Relaxed surfaces of SrNiO3 (Pnma)

Miller indices refer to the conventional cell with roughly a = 4.8 Å, b = 5.4 Å, c = 9.2 Å. A slab's termination, or an adsorbate's site, needn't be the most stable one. Unless it was free, the lattice is the bulk crystal's, which may come from another functional.

A (210) slab (20 Ni, 60 O and 20 Sr atoms), relaxed in r2SCAN with the first 40 atoms held:
100
Lattice="9.224 0 0 0 11.8351 0 0 0 26.1602" pbc="T T F"
Ni 6.919 1.912 10.991
Ni 6.917 7.829 10.991
Ni 2.307 4.989 11.256
Ni 2.305 10.906 11.256
O 6.208 3.531 11.603
O 7.628 9.449 11.603
Sr 3.836 2.212 11.664
Sr 0.776 8.13 11.664
O 1.596 0.681 11.845
O 3.016 6.598 11.845
O 8.337 2.412 12.11
O 5.499 8.329 12.11
O 0.887 5.474 12.342
O 3.725 11.392 12.342
O 6.208 1.288 12.606
O 7.628 7.205 12.606
O 3.016 4.355 12.848
Sr 5.388 5.674 12.788
O 1.596 10.272 12.848
Sr 8.448 11.591 12.788
Ni 6.917 2.897 13.196
Ni 6.919 8.815 13.196
Ni 2.307 0.057 13.461
Ni 2.305 5.974 13.461
O 7.628 4.517 13.808
O 6.208 10.435 13.808
Sr 0.776 3.198 13.869
Sr 3.836 9.116 13.869
O 3.016 1.666 14.05
O 1.596 7.584 14.05
O 5.499 3.397 14.315
O 8.337 9.315 14.315
O 0.887 0.543 14.547
O 3.725 6.46 14.547
O 7.628 2.274 14.811
O 6.208 8.191 14.811
Sr 5.388 0.742 14.993
Sr 8.448 6.659 14.993
O 1.596 5.341 15.053
O 3.016 11.258 15.053
O 1.486 3.144 7.714
O 3.126 9.062 7.714
O 8.484 0.218 7.941
O 5.352 6.135 7.941
O 2.733 2.546 8.093
O 1.879 8.463 8.093
O 7.601 5.162 8.396
O 6.235 11.08 8.396
Sr 5.656 3.758 8.552
Sr 8.18 9.675 8.552
Ni 7.056 0.702 8.836
Ni 6.78 6.619 8.836
Ni 2.333 4.054 9.04
Ni 2.279 9.971 9.04
Sr 0.822 1.244 9.398
O 7.704 2.476 9.414
Sr 3.79 7.162 9.398
O 6.132 8.393 9.414
O 1.611 5.617 9.662
O 3.001 11.534 9.662
O 5.524 1.444 9.882
O 8.312 7.362 9.882
O 3.751 4.494 10.135
O 0.861 10.412 10.135
O 7.615 0.283 10.475
O 6.221 6.201 10.475
O 1.629 3.362 10.597
Sr 8.523 4.713 10.558
O 2.983 9.28 10.597
Sr 5.313 10.631 10.558
Ni 6.9 3.866 15.404
Ni 6.936 9.784 15.404
Ni 2.278 1.028 15.692
Ni 2.334 6.945 15.692
Sr 3.828 4.123 15.915
Sr 0.784 10.041 15.915
O 6.129 5.474 16.065
O 7.707 11.392 16.065
O 1.559 2.664 16.195
O 3.053 8.582 16.195
O 8.32 4.336 16.557
O 5.516 10.254 16.557
O 3.657 1.573 16.824
O 0.955 7.49 16.824
O 6.173 3.198 16.979
O 7.663 9.115 16.979
Sr 8.369 1.76 17.215
Sr 5.467 7.678 17.215
O 1.566 0.296 17.291
O 3.046 6.214 17.291
Ni 6.868 4.799 17.616
Ni 6.968 10.716 17.616
Ni 2.131 2.165 17.837
Ni 2.481 8.082 17.837
Sr 0.687 5.32 18.086
Sr 3.925 11.238 18.086
O 6.351 0.21 18.468
O 7.485 6.128 18.468
O 0.914 2.927 18.75
O 3.698 8.845 18.75

A (110) slab (12 Ni, 36 O and 12 Sr atoms), relaxed in r2SCAN:
60
Lattice="7.2469 0 0 0 9.224 0 0 0 27.2926" pbc="T T F"
O 7.147 5.306 7.946
O 4.619 6.093 8.718
Ni 6.459 6.758 8.678
O 0.742 7.59 8.678
Sr 2.139 5.691 9.04
Sr 5.704 3.848 9.196
O 3.394 2.678 9.288
O 5.57 8.26 9.54
O 0.017 1.722 9.731
Ni 1.758 2.364 9.68
O 6.412 6.138 10.358
Ni 4.716 6.887 10.379
O 1.005 3.769 10.527
O 3.009 7.657 10.494
Sr 4.325 0.707 10.924
Sr 0.544 8.487 10.898
O 1.871 1.597 11.312
O 3.858 5.489 11.316
Ni 0.125 2.368 11.466
O 5.667 3.073 11.563
O 4.824 7.623 12.132
Ni 3.102 6.938 12.195
O 6.581 0.951 12.349
O 1.36 6.246 12.302
Sr 2.636 3.877 12.751
Sr 6.214 5.438 12.806
O 2.301 8.372 13.108
O 0.253 3.064 13.197
O 4.057 1.621 13.35
Ni 5.764 2.352 13.29
O 3.195 6.233 13.943
Ni 1.488 6.964 14.003
O 6.999 7.676 14.095
O 4.951 3.76 14.185
Sr 1.038 0.826 14.486
Sr 4.615 8.489 14.542
O 0.671 5.563 14.944
O 5.892 1.634 14.991
Ni 4.149 2.326 15.097
O 2.428 3.011 15.161
O 1.585 7.685 15.729
Ni 7.127 6.98 15.827
O 3.394 0.877 15.977
O 5.381 6.209 15.98
Sr 6.708 3.875 16.395
Sr 2.927 5.319 16.369
O 4.243 3.045 16.798
O 6.247 8.381 16.766
O 0.84 1.526 16.934
Ni 2.536 2.275 16.913
O 7.234 6.334 17.562
Ni 5.494 6.976 17.612
O 1.682 3.648 17.752
O 3.858 7.29 18.005
Sr 1.548 8.46 18.096
Sr 5.113 1.079 18.252
O 2.633 1.481 18.574
Ni 0.793 2.146 18.615
O 6.51 2.978 18.615
O 0.105 0.694 19.346

A (213) slab (24 Ni, 72 O and 24 Sr atoms), relaxed in r2SCAN:
120
Lattice="11.7303 0 0 2.9868 11.4521 0 0 0 27.2564" pbc="T T F"
O 4.766 10.3 7.826
O 5.9 6.395 7.937
Ni 2.556 0.142 8.671
O 4.644 4.327 8.674
Ni 4.344 6.04 8.693
O 7.115 10.844 8.656
O 0.886 1.157 8.776
O 3.718 7.852 8.76
Sr 6.231 8.564 8.925
Sr 6.947 4.517 9.099
Sr 2.813 10.219 9.246
O 9.33 0.051 9.309
O 10.187 5.165 9.317
Sr 10.783 2.695 9.371
O 3.185 1.696 9.586
O 2.607 5.798 9.559
Ni 7.985 1.053 9.684
O 6.391 1.967 9.716
Ni 9.509 6.704 9.696
O 9.026 8.485 9.708
O 5.039 11.179 10.349
Ni 1.592 1.518 10.429
O 4.794 6.419 10.378
Ni 3.167 7.307 10.402
O 8.577 2.605 10.471
O 1.125 3.341 10.54
O 7.9 6.488 10.489
O 13.239 8.214 10.484
Sr 4.754 0.099 10.848
Sr 3.709 3.801 10.815
Sr 12.283 5.762 11.014
Sr 11.184 9.57 11.04
O 10.133 7.101 11.349
O 7.451 0.524 11.352
O 11.667 1.339 11.364
Ni 6.953 2.355 11.439
Ni 8.449 8.038 11.422
O 3.738 8.844 11.36
O 6.457 4.131 11.522
O 6.851 8.942 11.474
O 2.212 1.872 12.178
Ni 12.351 2.821 12.246
O 2.639 6.789 12.166
Ni 13.865 8.563 12.216
O 5.35 2.106 12.32
O 10.741 3.778 12.3
O 9.054 9.535 12.33
O 13.339 10.37 12.304
Sr 8.674 5.129 12.705
Sr 5.248 7.045 12.723
Sr 4.24 10.867 12.786
Sr 9.631 1.325 12.852
O 7.924 7.516 13.145
O 12.222 8.323 13.11
O 7.575 2.696 13.183
Ni 5.937 3.619 13.244
O 1.248 4.339 13.156
Ni 7.423 9.321 13.218
O 4.325 4.518 13.3
O 6.941 11.112 13.282
O 11.837 2.334 13.974
Ni 11.356 4.125 14.038
O 2.723 8.928 13.956
Ni 12.842 9.827 14.012
O 6.557 5.122 14.147
O 10.855 5.929 14.111
O 5.801 9.107 14.1
O 11.204 10.749 14.073
Sr 6.161 0.669 14.404
Sr 2.809 2.578 14.471
Sr 1.801 6.4 14.533
Sr 10.105 8.317 14.551
O 9.725 3.911 14.926
O 13.429 11.34 14.936
O 5.439 3.076 14.952
Ni 4.914 4.883 15.04
O 8.038 9.668 14.957
Ni 6.428 10.625 15.01
O 1.85 0.121 15.078
O 4.41 6.656 15.09
O 12.322 9.314 15.734
O 11.928 4.504 15.783
Ni 10.33 5.408 15.834
Ni 11.825 11.091 15.817
O 4.125 0.654 15.892
O 8.341 1.47 15.905
O 3.311 4.601 15.896
O 8.646 6.345 15.907
Sr 7.594 3.876 16.216
Sr 6.496 7.684 16.242
Sr 11.038 1.894 16.409
Sr 3.34 9.644 16.442
O 5.923 10.105 16.717
Ni 2.469 0.476 16.828
O 5.54 5.232 16.772
O 10.879 6.958 16.768
O 10.202 10.841 16.785
O 2.009 2.266 16.907
Ni 3.881 6.138 16.854
O 2.255 7.026 16.879
O 9.401 0.027 17.54
O 9.753 4.961 17.548
Ni 7.807 0.941 17.573
Ni 9.27 6.742 17.56
O 0.877 0.297 17.671
O 4.442 7.648 17.698
O 6.462 1.942 17.948
O 8.592 8.281 17.939
Sr 7.996 10.751 17.885
Sr 4.236 3.227 18.011
Sr 11.832 8.928 18.157
Sr 12.548 4.882 18.332
O 3.176 0.836 18.481
O 3.33 5.593 18.496
Ni 1.506 1.852 18.585
O 11.664 2.602 18.6
Ni 2.704 7.406 18.563
O 2.404 9.119 18.583
O 12.879 7.051 19.32
O 2.283 3.146 19.431
